Relaxed structures: Fm-3m TiN(100) on Fmmm Rb2P3(111)

6 cells of TiN(100) on 1 of Rb2P3(111), with [03-1] along [1-10]; the film is strained by +1.6% and −4.0% in the plane and +0.7% along its normal. The learned potential PET-MAD placed the film on the substrate, for up to three pairs of terminations. DFT then relaxed up to 6 Å on each side of the interface, with the rest of the substrate held and the rest of the film rigid, and the same atoms of each slab alone.

The interface (36 N, 24 P, 16 Rb and 36 Ti atoms), relaxed in r2SCAN+rVV10:
112
Lattice="6.5616 0 0 3.0588 7.9866 0 0 0 48" pbc="T T F"
P 6.481 0.914 6.832
Rb 3.228 2.041 6.84
Rb 5.075 6.059 7.143
P 6.439 2.894 7.646
P 8.319 7.362 7.69
P 7.011 7.828 9.341
P 5.204 3.353 9.363
Rb 1.925 4.694 10.039
Rb 0.619 0.663 10.225
P 3.942 1.818 10.206
P 3.437 6.284 12.82
Rb 6.76 7.463 12.815
Rb 5.452 3.385 13.003
P 2.171 4.736 13.61
P 0.378 0.255 13.7
P 7.467 5.173 15.292
P 5.674 0.693 15.382
Rb 2.393 2.044 15.989
Rb 4.143 5.952 16.177
P 7.467 7.131 16.172
P 3.881 3.601 18.792
Rb 7.204 4.78 18.786
Rb 5.896 0.702 18.975
P 2.615 2.053 19.582
P 3.881 5.559 19.672
P 1.349 2.49 21.263
P 2.615 5.996 21.353
Rb 5.896 7.347 21.96
Rb 4.587 3.269 22.149
P 7.91 4.449 22.143
Rb 1.034 2.066 24.636
P 4.329 0.889 24.75
Rb 2.854 5.997 24.955
P 4.181 2.911 25.518
P 5.988 7.393 25.505
P 3.283 3.264 27.478
Rb 6.323 4.635 27.509
P 5.104 7.736 27.486
Rb 5.236 0.523 27.746
P 1.652 1.871 27.865
N 4.952 5.252 30.432
N 7.655 6.586 30.425
N 3.439 1.258 30.499
Ti 1.486 1.931 30.49
N 6.103 2.595 30.463
N 2.241 3.936 30.481
Ti 5.708 7.259 30.539
N 3.758 7.91 30.475
Ti 4.171 3.252 30.561
Ti 3.021 5.913 30.624
Ti 5.353 0.595 30.697
Ti 6.884 4.593 30.669
N 5.348 0.597 32.644
Ti 3.388 1.265 32.642
N 1.478 1.929 32.605
Ti 6.126 2.596 32.643
N 4.184 3.259 32.589
Ti 2.239 3.887 32.647
N 6.878 4.59 32.625
Ti 4.946 5.261 32.642
N 3.01 5.922 32.604
Ti 7.628 6.585 32.648
N 5.714 7.25 32.583
Ti 3.814 7.945 32.646
Ti 5.347 0.592 34.716
Ti 1.486 1.929 34.716
Ti 4.178 3.263 34.71
Ti 6.876 4.595 34.707
Ti 3.016 5.919 34.704
Ti 5.706 7.249 34.706
N 3.417 1.264 34.764
N 6.11 2.593 34.766
N 2.249 3.924 34.768
N 4.943 5.255 34.766
N 7.644 6.588 34.766
N 3.776 7.918 34.768
N 5.349 0.598 36.847
N 1.485 1.929 36.847
N 4.182 3.26 36.847
N 6.879 4.591 36.847
N 3.014 5.922 36.847
N 5.711 7.253 36.847
Ti 3.415 1.263 36.88
Ti 6.112 2.594 36.88
Ti 2.248 3.925 36.88
Ti 4.945 5.256 36.88
Ti 7.642 6.588 36.88
Ti 3.777 7.919 36.88
Ti 5.345 0.595 38.966
N 3.415 1.262 38.987
Ti 1.481 1.926 38.966
N 6.112 2.593 38.987
Ti 4.178 3.258 38.966
N 2.248 3.924 38.987
Ti 6.875 4.589 38.966
N 4.945 5.255 38.987
Ti 3.01 5.92 38.966
N 7.642 6.586 38.987
Ti 5.707 7.251 38.966
N 3.777 7.917 38.987
Ti 3.415 1.26 40.98
Ti 6.112 2.591 40.98
Ti 2.247 3.923 40.98
Ti 4.944 5.254 40.98
Ti 7.641 6.585 40.98
Ti 3.777 7.916 40.98
N 5.349 0.598 41.179
N 1.485 1.929 41.179
N 4.182 3.261 41.179
N 6.879 4.592 41.179
N 3.014 5.923 41.179
N 5.711 7.254 41.179

The strained slab of Fm-3m TiN(100) alone (36 N and 36 Ti atoms), relaxed in r2SCAN+rVV10:
72
Lattice="6.5616 0 0 3.0588 7.9866 0 0 0 24" pbc="T T F"
N 3.406 1.269 6.645
N 6.103 2.6 6.645
N 2.238 3.931 6.645
N 4.935 5.262 6.645
N 7.632 6.593 6.645
N 3.767 7.924 6.645
Ti 5.338 0.603 6.826
Ti 1.473 1.934 6.826
Ti 4.17 3.265 6.826
Ti 6.867 4.596 6.827
Ti 3.003 5.928 6.826
Ti 5.7 7.258 6.826
N 5.338 0.604 8.808
N 1.474 1.935 8.808
N 4.17 3.266 8.808
N 6.867 4.597 8.808
N 3.003 5.928 8.808
N 5.7 7.259 8.808
Ti 3.406 1.269 8.857
Ti 6.103 2.6 8.857
Ti 2.238 3.931 8.857
Ti 4.935 5.263 8.857
Ti 7.633 6.595 8.857
Ti 3.768 7.925 8.857
Ti 5.338 0.603 10.904
Ti 1.474 1.935 10.904
Ti 4.171 3.266 10.904
Ti 6.867 4.597 10.905
Ti 3.003 5.928 10.904
Ti 5.7 7.259 10.904
N 3.406 1.269 10.972
N 6.103 2.6 10.972
N 2.238 3.931 10.972
N 4.935 5.263 10.972
N 7.632 6.594 10.972
N 3.768 7.925 10.972
N 5.339 0.604 13.048
N 1.475 1.935 13.048
N 4.172 3.266 13.048
N 6.869 4.598 13.048
N 3.004 5.929 13.048
N 5.701 7.26 13.048
Ti 3.405 1.27 13.081
Ti 6.102 2.601 13.081
Ti 2.238 3.932 13.081
Ti 4.935 5.263 13.081
Ti 7.632 6.594 13.081
Ti 3.767 7.925 13.081
Ti 5.335 0.602 15.167
N 3.405 1.268 15.189
Ti 1.471 1.933 15.167
N 6.102 2.599 15.189
Ti 4.168 3.264 15.167
N 2.238 3.93 15.189
Ti 6.865 4.595 15.167
N 4.935 5.261 15.189
Ti 3 5.926 15.167
N 7.632 6.593 15.189
Ti 5.697 7.258 15.167
N 3.767 7.924 15.189
Ti 3.405 1.267 17.182
Ti 6.102 2.598 17.182
Ti 2.237 3.929 17.182
Ti 4.934 5.26 17.182
Ti 7.631 6.591 17.182
Ti 3.767 7.923 17.182
N 5.339 0.605 17.381
N 1.475 1.936 17.381
N 4.172 3.267 17.381
N 6.869 4.598 17.381
N 3.004 5.929 17.381
N 5.701 7.261 17.381
